Relaxed point defects in PaNBr (R-3m)

Each is one defect in a periodic cell, named by the atoms that it adds and removes. Nearby atoms may have rearranged, and its site needn't be the most stable one. Unless it was free, the lattice is the bulk crystal's, which may come from another functional.

Pa in place of one Br atom (Br15N16Pa17, charge -1, atomic moments summing to 2.2 μB), loosely relaxed in r2SCAN+rVV10:
48
Lattice="-9.7544 3.379 0 -1.9509 -10.1371 0 3.9018 -2.2527 9.9751" pbc="T T T"
Pa -5.153 -8.27 1.14
Br -2.093 -7.801 1.431
Br -2.083 -1.032 1.432
Br -7.816 -4.506 1.493
Br -3.908 -4.531 1.481
Br -9.783 -1.103 1.499
Br -5.826 -1.108 1.479
Br -7.804 2.256 1.483
Pa -4.062 -8.912 3.509
Pa -5.837 -5.679 3.569
Pa -9.796 -5.634 3.562
Pa -1.958 -5.595 3.62
Pa -7.818 -2.254 3.575
Pa -3.936 -2.267 3.623
Pa -0.009 -2.224 3.577
Pa -5.801 1.139 3.555
N -2.013 -10.114 4.085
N -7.826 -6.752 4.086
N -0.02 -6.759 4.097
N -5.874 -3.392 4.113
N -1.96 -3.354 4.125
N -7.808 0.007 4.089
N -3.867 -6.656 4.194
N -3.973 -0.086 4.192
N -3.922 -8.99 5.842
N -0.03 -9.005 5.81
N -7.819 -2.247 5.825
N -0.003 -2.228 5.825
N -5.88 1.133 5.838
N -5.866 -5.62 5.85
N -1.931 -5.608 5.883
N -3.902 -2.27 5.884
Pa -2.004 -10.103 6.307
Pa 0.003 -6.766 6.344
Pa -7.803 -6.748 6.312
Pa 1.947 -3.376 6.315
Pa -3.908 -6.752 6.374
Pa -5.868 -3.39 6.354
Pa -1.941 -3.362 6.376
Pa -3.916 0.005 6.373
Br 0.008 -11.267 8.419
Br -5.875 -7.876 8.441
Br 1.938 -7.894 8.436
Br 0.008 -4.518 8.436
Br -3.902 -4.502 8.469
Br -5.88 -1.126 8.455
Br -1.909 -8.024 8.589
Br -1.811 -1.095 8.595

Pa in place of one Br atom (Br15N16Pa17, charge -3, atomic moments summing to 2.5 μB), loosely relaxed in r2SCAN+rVV10:
48
Lattice="-9.7544 3.379 0 -1.9509 -10.1371 0 3.9018 -2.2527 9.9751" pbc="T T T"
Br -1.941 -7.797 1.461
Pa -5.334 -7.587 1.478
Br -7.841 -4.515 1.515
Br -3.835 -4.53 1.492
Br -1.989 -1.163 1.499
Br -9.722 -1.111 1.485
Br -5.851 -1.127 1.48
Br -7.804 2.266 1.483
Pa -4.033 -8.912 3.439
Pa -5.841 -5.825 3.453
Pa -5.779 1.154 3.536
Pa -9.822 -5.646 3.598
Pa -1.883 -5.595 3.644
Pa -3.967 -2.288 3.613
Pa -0.005 -2.251 3.6
Pa -7.793 -2.223 3.613
N -2.046 -10.128 4.072
N -7.917 -6.757 4.125
N 0.03 -6.779 4.127
N -5.9 -3.48 4.071
N -1.981 -3.355 4.118
N -3.922 -0.097 4.118
N -7.79 0.028 4.093
N -3.737 -6.687 4.173
N -3.938 -8.977 5.811
N -0.078 -9 5.837
N -5.861 -5.706 5.804
N -3.94 -2.283 5.82
N -7.787 -2.241 5.819
N -0.012 -2.248 5.822
N -5.834 1.122 5.824
N -1.871 -5.611 5.879
Pa -2.04 -10.122 6.312
Pa -7.852 -6.754 6.316
Pa -3.891 -6.75 6.32
Pa -5.871 -3.491 6.282
Pa -1.97 -3.358 6.343
Pa 1.965 -3.346 6.322
Pa -3.891 -0.008 6.31
Pa 0.045 -6.774 6.353
Br -5.879 -7.892 8.418
Br -3.913 -4.519 8.442
Br 0.007 -4.499 8.437
Br -5.862 -1.161 8.395
Br 1.957 -7.907 8.458
Br -1.954 -1.116 8.509
Br -0.139 -11.204 8.614
Br -1.974 -8.008 8.628

N in place of one Pa atom (Br16N17Pa15, charge -2, atomic moments summing to 1.5 μB), loosely relaxed in r2SCAN+rVV10:
48
Lattice="-9.7544 3.379 0 -1.9509 -10.1371 0 3.9018 -2.2527 9.9751" pbc="T T T"
Br -5.847 -7.846 1.504
Br -7.826 -4.516 1.545
Br -3.887 -4.477 1.532
Br -9.722 -1.129 1.524
Br -5.817 -1.113 1.526
Br -1.943 -1.12 1.486
Br -1.939 -7.865 1.564
Br -7.781 2.26 1.554
Pa -5.859 -5.593 3.614
Pa -1.923 -5.639 3.632
Pa -7.774 -2.269 3.616
Pa -3.834 -2.209 3.617
Pa -5.846 1.164 3.626
Pa -3.943 -8.945 3.671
Pa -9.836 -5.675 3.733
Pa 0.037 -2.314 3.678
N -1.984 -10.156 4.11
N -3.895 -6.65 4.134
N -1.956 -3.408 4.134
N -5.798 -3.346 4.142
N -7.704 -0.045 4.134
N -3.931 0.012 4.132
N -7.786 -6.753 4.155
N 0.01 -6.74 4.157
N -1.215 -0.697 4.542
N -4.294 -8.671 5.848
N 0.093 -2.768 5.85
N 0.235 -8.869 5.867
N -5.855 -5.57 5.873
N -1.893 -5.634 5.886
N -7.756 -2.277 5.874
N -3.798 -2.191 5.859
N -5.826 1.18 5.883
Pa 0.038 -6.779 6.433
Pa -7.805 -6.718 6.432
Pa -3.915 -6.67 6.436
Pa -1.886 -3.365 6.41
Pa 2.026 -3.424 6.438
Pa -5.788 -3.34 6.393
Pa -3.855 0.055 6.41
Br -1.88 -1.085 8.31
Br 0.035 -11.288 8.367
Br -1.968 -7.827 8.368
Br -5.855 -7.835 8.532
Br 2.024 -7.843 8.526
Br 0.04 -4.535 8.524
Br -3.87 -4.438 8.518
Br -5.77 -1.137 8.516

N in place of one Pa atom (Br16N17Pa15, charge -4, atomic moments summing to 1.5 μB), loosely relaxed in r2SCAN+rVV10:
48
Lattice="-9.7544 3.379 0 -1.9509 -10.1371 0 3.9018 -2.2527 9.9751" pbc="T T T"
Br -1.938 -7.611 1.495
Br -2.183 -1.249 1.505
Br -7.559 2.145 1.491
Br -5.786 -7.906 1.61
Br -7.802 -4.515 1.596
Br -3.943 -4.492 1.597
Br -9.742 -1.051 1.625
Br -5.867 -1.15 1.591
N -1.954 -10.128 3.069
Pa -3.833 -9.067 3.745
Pa -9.815 -5.663 3.709
Pa -5.852 -5.639 3.663
Pa -1.96 -5.636 3.679
Pa -7.811 -2.24 3.663
Pa -3.892 -2.241 3.693
Pa -0.017 -2.157 3.744
Pa -5.858 1.13 3.676
N -7.781 -6.778 4.177
N -3.896 -6.744 4.185
N -0.008 -6.725 4.174
N -5.864 -3.384 4.179
N -1.985 -3.391 4.194
N -7.785 0.004 4.182
N -3.928 -0.022 4.196
N -1.896 -10.122 4.551
N -4.19 -8.828 5.914
N 0.292 -8.841 5.897
N -1.936 -5.692 5.93
N -5.866 -5.611 5.922
N 0.012 -2.593 5.911
N -7.797 -2.264 5.918
N -3.896 -2.247 5.936
N -5.896 1.177 5.93
Pa -5.84 -3.368 6.428
Pa -3.928 -6.767 6.455
Pa 0.02 -6.779 6.451
Pa -7.811 -6.732 6.456
Pa -1.938 -3.383 6.451
Pa 1.933 -3.391 6.452
Pa -3.897 0.011 6.455
Br 0.025 -11.284 8.42
Br -1.963 -7.871 8.413
Br -1.971 -1.151 8.396
Br 1.99 -7.841 8.546
Br -3.935 -4.506 8.539
Br -0.013 -4.545 8.543
Br -5.862 -1.142 8.538
Br -5.881 -7.869 8.558

N in place of one Br atom (Br15N17Pa16, charge -2), loosely relaxed in r2SCAN+rVV10:
48
Lattice="-9.7544 3.379 0 -1.9509 -10.1371 0 3.9018 -2.2527 9.9751" pbc="T T T"
Br -1.986 -7.862 1.531
Br -3.893 -4.55 1.527
Br -7.804 -4.54 1.538
Br -9.745 -1.12 1.52
Br -5.812 -1.105 1.519
Br -1.98 -1.114 1.532
Br -7.761 2.27 1.519
N -5.852 -7.885 2.716
Pa -4.056 -8.92 3.531
Pa -5.852 -5.807 3.534
Pa -5.701 1.213 3.534
Pa -9.803 -5.632 3.615
Pa -1.924 -5.615 3.629
Pa -3.928 -2.294 3.617
Pa -7.784 -2.233 3.599
Pa 0.025 -2.242 3.598
N -1.97 -10.146 4.086
N 0.013 -6.761 4.105
N -7.872 -6.718 4.137
N -3.835 -6.719 4.143
N -5.869 -3.392 4.086
N -1.944 -3.368 4.104
N -3.9 -0.082 4.136
N -7.793 0.005 4.081
N -3.904 -9.004 5.829
N -0.031 -9.001 5.819
N -5.853 -5.633 5.829
N -1.918 -5.611 5.835
N -3.908 -2.28 5.821
N 0.008 -2.25 5.798
N -7.801 -2.243 5.798
N -5.85 1.131 5.828
Pa -1.998 -10.129 6.289
Pa -7.813 -6.754 6.328
Pa -3.897 -6.759 6.332
Pa 0.019 -6.764 6.321
Pa -5.868 -3.425 6.289
Pa -1.945 -3.361 6.321
Pa 1.991 -3.354 6.275
Pa -3.899 -0.01 6.328
Br -0.031 -11.252 8.403
Br -5.861 -7.883 8.4
Br -1.948 -7.901 8.416
Br 1.947 -7.885 8.41
Br -3.898 -4.506 8.404
Br 0.02 -4.492 8.381
Br -5.864 -1.137 8.387
Br -1.945 -1.125 8.426

Br in place of one Pa atom (Br17N16Pa15, charge -2, atomic moments summing to 1.6 μB), loosely relaxed in r2SCAN+rVV10:
48
Lattice="-9.7544 3.379 0 -1.9509 -10.1371 0 3.9018 -2.2527 9.9751" pbc="T T T"
Br -5.862 -7.936 1.48
Br -1.943 -7.823 1.549
Br -4.003 -4.532 1.522
Br -5.919 -1.209 1.496
Br -2.069 -1.214 1.542
Br -7.924 -4.54 1.626
Br -9.802 -1.054 1.563
Br -7.802 2.258 1.551
Pa -3.926 -9.06 3.63
Pa -5.901 -5.731 3.612
Pa -2.056 -5.63 3.592
Pa -3.97 -2.303 3.616
Pa -7.853 -2.239 3.622
Pa -5.888 1.058 3.585
Pa -9.852 -5.626 3.721
Pa -0.059 -2.164 3.675
N -2.013 -10.138 3.765
N -7.715 -6.965 4.068
N -3.94 -6.758 4.102
N -0.102 -6.467 4.063
N -5.969 -3.454 4.138
N -2.012 -3.395 4.113
N -7.859 -0.053 4.096
N -3.963 -0.091 4.106
N -8.429 -4.864 5.424
N -4.231 -8.883 5.794
N -0.035 -2.629 5.823
N -4.005 -2.327 5.847
N -5.842 -5.76 5.893
N -1.967 -5.609 5.874
N -7.895 -2.17 5.891
N -5.851 1.097 5.856
Pa -7.845 -6.784 6.37
Pa -3.893 -6.815 6.42
Pa -0.036 -6.796 6.36
Pa -5.967 -3.467 6.353
Pa -2.013 -3.361 6.407
Pa 1.937 -3.349 6.417
Pa -3.899 -0.071 6.384
Br -0.999 -9.59 6.496
Br -4.046 -4.48 8.443
Br -0.019 -4.527 8.447
Br -5.871 -1.268 8.43
Br -2.032 -1.172 8.399
Br -5.868 -7.92 8.454
Br 1.894 -7.912 8.535
Br 0.339 -11.606 8.65
Br -2.084 -7.442 8.648

Br in place of one Pa atom (Br17N16Pa15, charge -3, atomic moments summing to 0.6 μB), loosely relaxed in r2SCAN+rVV10:
48
Lattice="-9.7544 3.379 0 -1.9509 -10.1371 0 3.9018 -2.2527 9.9751" pbc="T T T"
Br -5.818 -7.825 1.494
Br -1.929 -7.712 1.535
Br -3.965 -4.476 1.512
Br -7.833 -4.428 1.538
Br -5.85 -1.083 1.505
Br -2.003 -1.129 1.531
Br -7.796 2.296 1.547
Br -9.745 -0.997 1.581
Pa -3.861 -8.991 3.637
Pa -5.878 -5.586 3.608
Pa -2 -5.581 3.635
Pa -7.764 -2.166 3.624
Pa -3.92 -2.187 3.596
Pa -5.834 1.227 3.588
N -1.961 -10.108 3.742
Pa -9.848 -5.563 3.665
Pa -0.053 -2.181 3.736
N -2.127 -3.338 4.032
N -7.826 -6.691 4.13
N -3.939 -6.678 4.119
N 0.01 -6.602 4.139
N -5.85 -3.359 4.139
N -3.938 0.017 4.126
N -7.634 0.089 4.072
N 0.024 -3.736 5.476
N -4.165 -8.849 5.814
N 0.246 -8.75 5.825
N -5.897 -5.597 5.852
N -2.017 -5.618 5.884
N -7.701 -2.223 5.879
N -3.859 -2.161 5.859
N -5.883 1.24 5.859
Pa -3.924 -6.758 6.382
Pa -7.833 -6.68 6.418
Pa 0.014 -6.672 6.377
Pa -1.932 -3.354 6.375
Pa 1.966 -3.375 6.386
Pa -5.807 -3.348 6.396
Pa -3.915 0.059 6.386
Br 0.105 -1.058 6.453
Br -1.931 -7.829 8.319
Br -5.79 -7.827 8.473
Br 1.979 -7.781 8.494
Br -3.913 -4.518 8.466
Br 0.02 -4.452 8.54
Br -5.896 -1.12 8.463
Br -2.338 -1.195 8.572
Br 0.46 -11.364 8.665

Br in place of one N atom (Br17N15Pa16, charge +2, atomic moments summing to 1.7 μB), loosely relaxed in r2SCAN+rVV10:
48
Lattice="-9.7544 3.379 0 -1.9509 -10.1371 0 3.9018 -2.2527 9.9751" pbc="T T T"
Br -5.974 -7.774 1.447
Br -7.652 -4.411 1.444
Br -1.961 -7.797 1.498
Br -3.899 -4.51 1.546
Br -9.723 -1.272 1.459
Br -2.055 -1.188 1.519
Br -5.847 -1.112 1.546
Br -7.735 2.204 1.513
Pa -4.27 -8.828 3.526
Pa -9.414 -5.431 3.524
Pa -0.025 -2.652 3.542
Pa -1.97 -5.7 3.594
Pa -5.825 -5.559 3.637
Pa -3.901 -2.256 3.598
Pa -7.721 -2.248 3.634
Pa -5.914 1.149 3.607
Br -1.959 -10.145 3.716
N -7.746 -6.738 4.14
N -3.946 -6.723 4.14
N 0.061 -6.718 4.132
N -1.997 -3.474 4.135
N -3.992 -0.001 4.128
N -5.815 -3.357 4.173
N -7.784 -0.043 4.153
N -3.93 -8.979 5.81
N 0.006 -8.972 5.813
N -0.022 -2.302 5.844
N -1.959 -5.726 5.873
N -5.841 -5.603 5.904
N -7.768 -2.248 5.901
N -3.87 -2.242 5.873
N -5.884 1.146 5.872
Pa -7.796 -6.758 6.411
Pa -3.922 -6.762 6.432
Pa 0.032 -6.746 6.407
Pa -5.822 -3.364 6.448
Pa -1.961 -3.421 6.408
Pa 1.954 -3.378 6.438
Pa -3.915 -0.006 6.406
Pa -1.946 -10.167 6.5
Br -1.939 -7.913 8.449
Br -1.956 -1.141 8.446
Br -0.006 -11.249 8.479
Br -5.858 -7.893 8.474
Br 1.941 -7.881 8.459
Br -3.889 -4.518 8.49
Br -0.01 -4.533 8.469
Br -5.844 -1.111 8.497

Br in place of one N atom (Br17N15Pa16, charge +1, atomic moments summing to 0.8 μB), loosely relaxed in r2SCAN+rVV10:
48
Lattice="-9.7544 3.379 0 -1.9509 -10.1371 0 3.9018 -2.2527 9.9751" pbc="T T T"
Br -7.629 -4.401 1.394
Br -9.734 -1.281 1.441
Br -5.975 -7.783 1.451
Br -1.984 -7.799 1.496
Br -3.9 -4.496 1.549
Br -2.052 -1.179 1.516
Br -5.834 -1.118 1.549
Br -7.732 2.184 1.497
Pa -4.265 -8.831 3.529
Pa -9.371 -5.408 3.516
Pa -0.021 -2.664 3.525
Pa -1.976 -5.701 3.602
Pa -5.839 -5.555 3.637
Pa -7.729 -2.277 3.632
Pa -3.901 -2.251 3.605
Pa -5.922 1.142 3.608
Br -1.926 -10.129 3.701
N -7.734 -6.757 4.148
N -3.947 -6.72 4.149
N 0.041 -6.699 4.146
N -1.993 -3.473 4.129
N -7.786 -0.063 4.149
N -3.998 0.003 4.137
N -5.81 -3.358 4.182
N -3.933 -9.012 5.818
N -0.018 -9.022 5.825
N -0.012 -2.278 5.81
N -1.955 -5.684 5.88
N -5.821 -5.613 5.923
N -7.771 -2.233 5.923
N -3.875 -2.237 5.882
N -5.9 1.149 5.882
Pa -3.907 -6.769 6.425
Pa 0.02 -6.765 6.399
Pa -7.796 -6.74 6.405
Pa -5.832 -3.368 6.445
Pa -1.957 -3.408 6.399
Pa 1.945 -3.387 6.428
Pa -3.925 0.001 6.409
Pa -1.946 -10.146 6.501
Br -0.026 -11.257 8.49
Br -5.858 -7.893 8.477
Br -1.934 -7.918 8.471
Br 1.942 -7.884 8.467
Br -3.874 -4.508 8.482
Br -0.022 -4.517 8.466
Br -5.854 -1.109 8.5
Br -1.943 -1.141 8.459

Br in place of one N atom (Br17N15Pa16, charge -1, atomic moments summing to 0.8 μB), loosely relaxed in r2SCAN+rVV10:
48
Lattice="-9.7544 3.379 0 -1.9509 -10.1371 0 3.9018 -2.2527 9.9751" pbc="T T T"
Br -1.883 -7.19 1.352
Br -2.517 -1.476 1.384
Br -7.19 1.966 1.372
Br -5.736 -7.886 1.568
Br -7.787 -4.494 1.558
Br -4.027 -4.523 1.624
Br -5.923 -1.225 1.62
Br -9.685 -1.019 1.572
Br -1.949 -10.122 1.775
Pa -3.917 -9.001 3.626
Pa -9.711 -5.615 3.586
Pa 0.009 -2.266 3.618
Pa -5.861 -5.651 3.673
Pa -1.965 -5.596 3.652
Pa -3.951 -2.279 3.66
Pa -7.822 -2.246 3.668
Pa -5.824 1.109 3.663
N -0.012 -6.774 4.14
N -7.818 -6.763 4.159
N -3.892 -6.789 4.17
N -5.902 -3.408 4.195
N -1.942 -3.337 4.15
N -7.814 0.019 4.164
N -3.86 -0.013 4.167
N -0.002 -9.009 5.823
N 0.011 -2.225 5.848
N -3.882 -9.023 5.859
N -5.856 -5.645 5.897
N -1.963 -5.634 5.874
N -3.915 -2.256 5.894
N -7.822 -2.239 5.882
N -5.848 1.122 5.889
Pa -1.913 -10.121 6.415
Pa -7.83 -6.769 6.397
Pa -3.894 -6.779 6.392
Pa -0.029 -6.775 6.369
Pa -5.871 -3.384 6.399
Pa -1.95 -3.361 6.373
Pa 1.939 -3.361 6.379
Pa -3.878 -0.015 6.396
Br 1.915 -7.826 8.418
Br -0.041 -4.517 8.398
Br -1.91 -1.159 8.424
Br 0.019 -11.281 8.508
Br -5.846 -7.905 8.479
Br -1.953 -7.88 8.503
Br -3.911 -4.502 8.457
Br -5.86 -1.114 8.466

One interstitial H atom (Br16HN16Pa16, charge +1), loosely relaxed in r2SCAN+rVV10:
49
Lattice="-9.7544 3.379 0 -1.9509 -10.1371 0 3.9018 -2.2527 9.9751" pbc="T T T"
Br -5.851 -7.903 1.573
Br -1.944 -7.877 1.603
Br -7.786 -4.513 1.583
Br -3.89 -4.5 1.562
Br -9.747 -1.102 1.578
Br -5.88 -1.133 1.58
Br -1.957 -1.125 1.569
Br -7.791 2.252 1.558
Pa -3.965 -9.046 3.606
Pa -9.687 -5.668 3.606
Pa -5.81 -5.64 3.627
Pa -1.95 -5.552 3.607
Pa -7.831 -2.267 3.635
Pa -3.921 -2.265 3.62
Pa 0.013 -2.208 3.628
Pa -5.873 1.119 3.622
N -1.95 -10.039 4.132
N -7.765 -6.766 4.137
N -3.816 -6.808 4.133
N -0.081 -6.804 4.133
N -5.871 -3.391 4.143
N -1.936 -3.342 4.136
N -7.822 -0.012 4.144
N -3.93 -0.018 4.137
N 0.075 -9.051 5.844
N -3.972 -9.049 5.842
H -1.945 -7.882 5.812
N -5.803 -5.643 5.834
N -1.951 -5.545 5.844
N -7.845 -2.274 5.835
N -3.914 -2.265 5.842
N 0.013 -2.199 5.835
N -5.871 1.126 5.843
Pa -1.95 -10.071 6.35
Pa -7.761 -6.769 6.363
Pa -3.845 -6.79 6.35
Pa -0.052 -6.788 6.351
Pa -5.87 -3.385 6.355
Pa 1.937 -3.391 6.356
Pa -1.937 -3.336 6.363
Pa -3.935 -0.02 6.368
Br -0.004 -11.253 8.384
Br -5.836 -7.89 8.405
Br 1.941 -7.89 8.397
Br -3.899 -4.507 8.385
Br -0.01 -4.505 8.393
Br -5.885 -1.141 8.409
Br -1.951 -1.1 8.402
Br -1.958 -7.888 8.498

One interstitial H atom (Br16HN16Pa16, charge -1, atomic moments summing to 1.8 μB), loosely relaxed in r2SCAN+rVV10:
49
Lattice="-9.7544 3.379 0 -1.9509 -10.1371 0 3.9018 -2.2527 9.9751" pbc="T T T"
Br -1.95 -7.875 1.492
Br -3.903 -4.496 1.55
Br -1.948 -1.14 1.547
Br -7.8 2.234 1.542
Br -5.862 -7.886 1.556
Br -7.789 -4.489 1.566
Br -9.735 -1.107 1.559
Br -5.874 -1.127 1.561
Pa -3.911 -9.013 3.6
Pa -9.742 -5.64 3.602
Pa -5.829 -5.635 3.639
Pa -1.95 -5.616 3.604
Pa -7.827 -2.262 3.647
Pa -3.911 -2.261 3.625
Pa 0.004 -2.222 3.641
Pa -5.863 1.124 3.628
N -1.952 -10.099 4.121
N -7.784 -6.765 4.13
N -3.869 -6.775 4.122
N -0.032 -6.775 4.126
N -5.867 -3.385 4.144
N -1.943 -3.363 4.131
N -7.814 -0.007 4.145
N -3.917 -0.011 4.125
H -1.944 -7.881 5.773
N -5.817 -5.635 5.844
N -7.832 -2.264 5.85
N -3.913 -2.262 5.841
N 0.011 -2.213 5.845
N -5.866 1.122 5.842
N -3.963 -9.043 5.867
N 0.066 -9.048 5.872
N -1.95 -5.555 5.873
Pa -1.936 -3.351 6.35
Pa -3.918 -0.013 6.348
Pa -1.952 -10.055 6.363
Pa -7.772 -6.765 6.35
Pa -3.831 -6.797 6.363
Pa -0.066 -6.797 6.367
Pa -5.87 -3.386 6.351
Pa 1.936 -3.388 6.353
Br 0.004 -11.27 8.408
Br -5.847 -7.899 8.419
Br 1.951 -7.891 8.416
Br -3.901 -4.494 8.409
Br -0.008 -4.491 8.42
Br -5.876 -1.136 8.422
Br -1.958 -1.118 8.417
Br -1.951 -7.892 8.553

One interstitial H atom (Br16HN16Pa16, atomic moments summing to 0.9 μB), loosely relaxed in r2SCAN+rVV10:
49
Lattice="-9.7544 3.379 0 -1.9509 -10.1371 0 3.9018 -2.2527 9.9751" pbc="T T T"
Br -1.942 -7.873 1.518
Br -5.859 -7.885 1.565
Br -7.782 -4.494 1.575
Br -3.908 -4.497 1.557
Br -9.731 -1.108 1.566
Br -5.873 -1.13 1.573
Br -1.953 -1.142 1.557
Br -7.804 2.235 1.55
Pa -3.922 -9.023 3.593
Pa -9.728 -5.647 3.596
Pa -5.828 -5.638 3.638
Pa -1.95 -5.598 3.598
Pa -7.824 -2.262 3.646
Pa -3.913 -2.258 3.626
Pa 0.004 -2.224 3.638
Pa -5.864 1.124 3.627
N -1.949 -10.076 4.144
N -7.786 -6.761 4.129
N -3.846 -6.789 4.142
N -0.055 -6.789 4.145
N -5.866 -3.388 4.142
N -1.944 -3.363 4.129
N -7.816 -0.008 4.14
N -3.914 -0.008 4.123
H -1.944 -7.882 5.823
N -5.824 -5.635 5.842
N -7.828 -2.264 5.844
N -3.912 -2.26 5.842
N 0.009 -2.221 5.842
N -5.864 1.126 5.841
N -3.955 -9.041 5.852
N 0.06 -9.044 5.858
N -1.952 -5.561 5.857
Pa -3.916 -0.009 6.349
Pa -1.951 -10.088 6.352
Pa -7.779 -6.765 6.353
Pa -3.859 -6.783 6.351
Pa -0.041 -6.782 6.354
Pa -5.865 -3.384 6.353
Pa -1.943 -3.353 6.351
Pa 1.942 -3.386 6.351
Br 0 -11.269 8.401
Br -5.848 -7.89 8.415
Br 1.943 -7.888 8.41
Br -3.903 -4.501 8.403
Br -0.006 -4.501 8.409
Br -5.871 -1.132 8.416
Br -1.952 -1.114 8.415
Br -1.954 -7.885 8.514
